Relaxed surfaces of BaGaF5 (P212121)

Miller indices refer to the conventional cell with roughly a = 5.0 Å, b = 5.7 Å, c = 13.9 Å. A slab's termination, or an adsorbate's site, needn't be the most stable one. Unless it was free, the lattice is the bulk crystal's, which may come from another functional.

A (110) slab (12 Ba, 60 F and 12 Ga atoms), relaxed in r2SCAN:
84
Lattice="7.5205 0 0 0 13.9326 0 0 0 27.0952" pbc="T T F"
F 0.404 9.37 8.122
F 1.92 11.812 8.146
F 3.566 0.252 8.524
F 3.684 6.839 8.626
F 5.408 9.134 8.583
F 5.353 4.555 9.053
F 0.655 6.981 9.062
F 7.367 2.43 9.217
Ga 6.866 8.233 9.17
Ba 6.903 11.709 9.291
Ba 2.831 9.215 9.357
F 4.266 11.59 9.391
Ga 2.807 12.803 9.447
F 1.097 13.843 9.549
F 2.789 4.548 9.87
Ga 4.231 5.732 9.963
F 6.136 0.223 10.113
F 5.856 6.953 10.122
Ba 4.233 2.17 10.288
Ba 0.201 4.737 10.503
Ga 0.135 1.2 10.555
F 7.354 9.295 10.592
F 1.914 11.504 10.627
F 3.382 13.607 11.043
F 1.663 2.109 11.135
F 3.291 7.017 11.166
F 4.909 4.85 11.491
F 4.555 9.363 11.594
F 6.677 2.36 11.711
F 6.296 11.759 11.862
F 0.369 0.029 12.158
F 0.477 6.767 12.323
F 2.106 9.13 12.303
F 2.046 4.586 12.705
Ga 3.621 8.136 12.72
Ba 3.427 11.725 12.936
F 3.972 2.341 12.953
F 5.163 7.189 13.103
Ba 7.002 9.169 13.196
F 5.354 13.881 13.223
Ga 6.937 12.763 13.311
F 0.863 11.573 13.532
F 7.154 4.606 13.563
Ga 1.08 5.796 13.784
Ba 1.016 2.202 13.899
F 2.664 6.915 13.872
F 2.854 0.222 13.992
F 4.045 9.307 14.142
Ba 4.59 4.759 14.159
Ga 4.397 1.17 14.376
F 5.971 11.552 14.39
F 5.912 2.163 14.793
F 0.02 13.734 14.772
F 0.128 6.995 14.937
F 1.722 4.793 15.233
F 1.341 9.326 15.385
F 3.462 2.397 15.501
F 3.108 11.816 15.604
F 4.727 0.051 15.929
F 6.354 9.075 15.96
F 4.636 6.641 16.052
F 0.664 2.329 16.503
F 6.103 4.538 16.468
Ga 0.361 8.166 16.54
Ba 0.296 11.703 16.592
Ba 3.785 9.136 16.808
F 1.882 7.19 16.982
F 2.161 13.919 16.973
Ga 3.787 12.699 17.132
F 5.228 11.514 17.225
F 6.92 6.876 17.547
Ga 5.21 5.837 17.649
Ba 5.187 2.249 17.738
F 3.752 4.624 17.704
Ba 1.115 4.742 17.804
Ga 1.151 1.266 17.925
F 0.65 9.396 17.878
F 7.363 0.015 18.033
F 2.665 11.521 18.042
F 2.61 2.168 18.512
F 4.334 13.805 18.469
F 4.452 7.219 18.571
F 6.097 4.846 18.95
F 0.093 2.404 18.974

A (001) slab (4 Ba, 20 F and 4 Ga atoms), relaxed in r2SCAN:
28
Lattice="4.9302 0 0 0 5.6791 0 0 0 27.5167" pbc="T T F"
F 0.795 0.461 7.868
F 3.104 4.797 7.948
F 0.943 3.311 8.136
Ba 3.557 1.919 8.247
Ga 1.543 4.846 8.979
F 2.243 0.559 10.04
F 0.058 4.873 10.245
F 2.523 3.621 10.252
F 4.719 2.228 10.537
Ga 4.018 3.697 11.454
F 3.416 5.172 12.417
Ba 1.109 0.9 12.477
F 0.566 3.719 12.636
F 3.225 2.493 12.667
F 1.705 5.333 14.85
F 4.364 0.879 14.881
Ba 3.822 3.74 15.04
F 1.514 2.333 15.1
Ga 0.913 0.858 16.063
F 0.211 5.067 16.98
F 2.407 0.782 17.265
F 4.872 2.033 17.272
F 2.687 3.398 17.477
Ga 3.387 2.006 18.538
Ba 1.373 4.758 19.27
F 3.987 0.471 19.38
F 1.826 1.957 19.568
F 4.135 3.3 19.649

A (111) slab (12 Ba, 60 F and 12 Ga atoms), relaxed in r2SCAN with the first 34 atoms held:
84
Lattice="7.5205 0 0 3.232 14.4214 0 0 0 28.0385" pbc="T T F"
F 3.982 13.748 11.881
F 5.942 8.796 12.032
F 6.364 1.53 12.242
F 2.864 11.4 12.297
F 4.777 3.707 12.442
F 8.855 6.393 12.401
F 7.529 10.783 12.945
Ga 4.396 12.235 12.92
Ba 8.521 13.308 12.889
F 6.397 6.022 12.988
F 3.936 1.297 13.091
Ga 7.91 4.952 13.189
F 3.022 8.687 13.242
F 1.922 3.918 13.312
Ga 5.375 2.395 13.606
F 5.908 13.062 13.627
Ba 1.363 1.297 13.731
Ba 3.785 5.867 13.75
F 6.948 3.487 13.987
F 4.702 10.722 14.115
Ba 7.711 8.376 14.222
F 3.451 13.09 14.321
F 6.052 1.077 14.736
F 8.324 5.746 14.844
F 5.138 8.057 14.777
Ga 3.699 9.266 14.879
F 4.372 3.276 14.995
F 9.646 10.402 15.094
F 8.27 12.787 15.477
F 2.71 7.835 15.629
F 3.132 0.568 15.839
F 7.152 10.439 15.894
F 1.545 2.746 16.039
F 5.623 5.432 15.997
F 4.615 0.466 8.264
F 9.28 12.487 8.379
F 6.243 12.7 8.496
F 2.127 2.38 8.741
F 7.995 4.744 8.89
F 4.568 7.346 8.923
Ga 7.847 13.281 9.192
F 4.943 4.83 9.334
Ba 4.197 14.267 9.34
F 7.108 2.217 9.482
F 2.09 7.005 9.484
Ga 3.575 5.971 9.695
F 6.135 9.615 9.7
Ga 1.016 3.331 9.909
Ba 4.542 2.187 10.168
Ba 6.996 6.794 10.176
F 2.629 4.483 10.346
F 9.189 14.045 10.38
F 7.849 11.731 10.535
F 6.668 14.167 10.546
Ba 3.51 9.303 10.686
F 8.39 9.057 11.048
F 1.654 2.096 11.177
Ga 6.933 10.256 11.241
F 4.135 6.667 11.318
F 7.577 4.278 11.386
F 5.302 11.364 11.476
Ba 5.306 12.398 16.469
F 3.147 5.085 16.611
F 4.319 9.808 16.554
Ga 8.682 11.279 16.579
F 7.449 7.616 16.699
F 0.671 0.319 16.812
Ga 4.662 4 16.821
F 6.191 2.937 16.947
Ba 5.534 0.289 17.212
F 10.207 12.166 17.158
Ga 2.11 1.46 17.293
Ba 8.066 4.765 17.339
F 3.754 2.52 17.583
Ba 4.688 7.408 17.737
F 8.983 9.772 17.737
F 7.64 12.203 17.836
F 2.897 0.122 18.3
Ga 8.04 8.237 18.332
F 5.062 4.862 18.419
F 1.222 2.449 18.56
F 2.154 7.489 18.66
F 6.57 9.171 18.81
F 7.225 6.703 19.04

A (100) slab (12 Ba, 60 F and 12 Ga atoms), relaxed in r2SCAN:
84
Lattice="5.6791 0 0 0 13.9326 0 0 0 31.763" pbc="T T F"
F 2.123 9.615 8.031
F 2.787 6.931 8.499
F 3.771 13.689 8.754
F 2.671 2.486 8.907
Ga 2.192 8.372 9.383
F 5.175 2.205 9.612
Ba 2.105 11.805 9.612
Ga 3.612 1.227 9.871
Ba 3.675 4.696 9.906
F 0.717 9.159 10.109
F 0.887 4.745 10.214
F 3.45 9.422 10.219
F 2.07 0.347 10.56
F 2.101 7.066 10.906
F 5.08 6.809 11.008
F 4.75 0.155 11.164
F 3.417 2.438 11.408
F 0.215 11.632 11.415
Ga 0.83 5.869 11.73
F 3.312 11.849 11.94
Ba 0.818 2.198 12.005
Ba 4.884 9.17 12.339
F 2.243 4.844 12.398
F 5.247 4.649 12.467
Ga 4.856 12.775 12.495
F 2.018 9.393 12.853
F 0.662 13.642 13.184
F 0.788 7.022 13.286
F 3.46 7.189 13.547
F 3.659 13.84 13.615
F 4.957 11.49 13.883
F 2.42 2.36 14.201
Ga 2.059 8.144 14.278
F 5.077 2.163 14.357
Ba 1.997 11.736 14.554
Ba 3.724 4.737 14.696
Ga 3.634 1.198 15.035
F 0.618 9.112 14.961
F 3.281 9.324 15.094
F 0.822 4.564 15.271
F 2.063 6.895 15.738
F 2.226 0.238 15.765
F 4.903 0.071 16.025
F 5.065 6.729 15.998
F 3.661 2.402 16.492
Ga 0.794 5.768 16.728
F 0.441 11.575 16.669
F 3.458 11.787 16.802
Ba 0.884 2.23 17.067
Ba 4.836 9.162 17.209
F 2.238 4.803 17.406
Ga 4.898 12.755 17.485
F 5.26 4.606 17.562
F 2.117 9.409 17.88
F 0.82 7.059 18.148
F 0.621 13.71 18.216
F 3.628 13.876 18.477
F 3.502 7.257 18.579
F 4.857 11.506 18.91
F 2.407 2.318 19.296
Ga 2.016 8.124 19.268
F 5.083 2.122 19.365
Ba 2.044 11.729 19.424
Ba 3.657 4.769 19.758
F 0.473 9.05 19.823
Ga 3.67 1.098 20.033
F 3.054 9.267 20.348
F 0.578 4.529 20.355
F 1.911 6.811 20.599
F 2.241 0.157 20.755
F 4.94 13.833 20.857
F 4.909 6.62 21.203
F 3.726 2.222 21.549
F 0.61 11.477 21.544
F 3.557 11.74 21.654
Ba 0.836 2.27 21.857
Ga 0.772 5.739 21.892
F 2.335 4.762 22.151
Ba 4.944 9.094 22.151
Ga 5.032 12.527 22.38
F 5.51 4.48 22.856
F 0.932 7.21 23.009
F 5.627 0.035 23.264
F 4.962 11.284 23.732
